Relaxed crystal structures

Na2Ba6Si4O15 (P21/c), relaxed in r2SCAN:
{"group": "P2_1/c", "cell": {"a": 9.537, "b": 7.864, "c": 11.515, "beta": 107.63}, "sites": [["Na", "4e", 0.3216, 0.2484, 0.3308], ["Ba", "4e", 0.0027, 0.505, 0.7748], ["Ba", "4e", 0.3326, 0.5213, 0.5836], ["Ba", "4e", 0.341, 0.0051, 0.5857], ["Si", "4e", 0.0363, 0.2098, 0.0096], ["Si", "4e", 0.3786, 0.7441, 0.3446], ["O", "2a", 0, 0, 0], ["O", "4e", 0.1182, 0.6914, 0.0264], ["O", "4e", 0.133, 0.2458, 0.9187], ["O", "4e", 0.1369, 0.2427, 0.1483], ["O", "4e", 0.2825, 0.5695, 0.3245], ["O", "4e", 0.2898, 0.5756, 0.8177], ["O", "4e", 0.487, 0.747, 0.487], ["O", "4e", 0.4869, 0.7369, 0.2564]]}

Na2Ca3Si3O10 (C2/c), relaxed in r2SCAN:
{"group": "C2/c", "cell": {"a": 16.286, "b": 5.134, "c": 11.315, "beta": 93.16}, "sites": [["Na", "8f", 0.0441, 0.232, 0.9656], ["Ca", "4c", 0.25, 0.25, 0], ["Ca", "8f", 0.1519, 0.2363, 0.7074], ["Si", "4e", 0, 0.2042, 0.25], ["Si", "8f", 0.1512, 0.312, 0.3964], ["O", "8f", 0.043, 0.0366, 0.1507], ["O", "8f", 0.0677, 0.4146, 0.314], ["O", "8f", 0.1413, 0.4392, 0.5261], ["O", "8f", 0.1554, -0.0004, 0.3909], ["O", "8f", 0.227, 0.4635, 0.3375]]}

Na8Al6Si6O25 (R3), relaxed in r2SCAN:
{"group": "R3", "cell": {"a": 12.533, "c": 15.201}, "sites": [["Na", "3a", 0, 0, 0], ["Na", "3a", 0, 0, 0.3098], ["Na", "9b", 0.0784, 0.5383, 0.3634], ["Na", "9b", 0.1048, 0.8956, 0.178], ["Al", "9b", -0.0012, 0.7504, 0.8809], ["Al", "9b", 0.087, 0.4193, 0.0474], ["Si", "9b", -0.0002, 0.2495, 0.8819], ["Si", "9b", 0.0011, 0.7522, 0.3786], ["O", "3a", 0, 0, 0.1564], ["O", "9b", 0.0021, 0.714, 0.2765], ["O", "9b", 0.0433, 0.374, 0.9385], ["O", "9b", 0.0514, 0.6779, 0.4374], ["O", "9b", 0.051, 0.3781, 0.4458], ["O", "9b", 0.0887, 0.9008, 0.3844], ["O", "9b", 0.092, 0.1941, 0.889], ["O", "9b", 0.1834, 0.8031, 0.079], ["O", "9b", 0.1882, 0.3872, 0.5852]]}

Rb2Ca6Si4O15 (P2/c), relaxed in r2SCAN:
{"group": "P2/c", "cell": {"a": 7.452, "b": 5.599, "c": 17.189, "beta": 90.15}, "sites": [["Rb", "4g", 0.0209, 0.2482, 0.4201], ["Ca", "2e", 0, 0.7138, 0.25], ["Ca", "2f", 0.5, 0.6492, 0.25], ["Ca", "4g", 0.2483, 0.2589, 0.5908], ["Ca", "4g", 0.4906, 0.2368, 0.4191], ["Si", "4g", 0.2226, 0.2211, 0.2373], ["Si", "4g", 0.2728, 0.2477, 0.934], ["O", "2e", 0, 0.2743, 0.25], ["O", "4g", 0.0776, 0.2508, 0.8892], ["O", "4g", 0.2395, 0.0583, 0.7131], ["O", "4g", 0.2852, 0.0248, 0.9975], ["O", "4g", 0.2773, 0.4042, 0.1673], ["O", "4g", 0.3001, 0.4879, 0.9878], ["O", "4g", 0.3227, 0.3121, 0.3137], ["O", "4g", 0.4485, 0.2086, 0.8788]]}
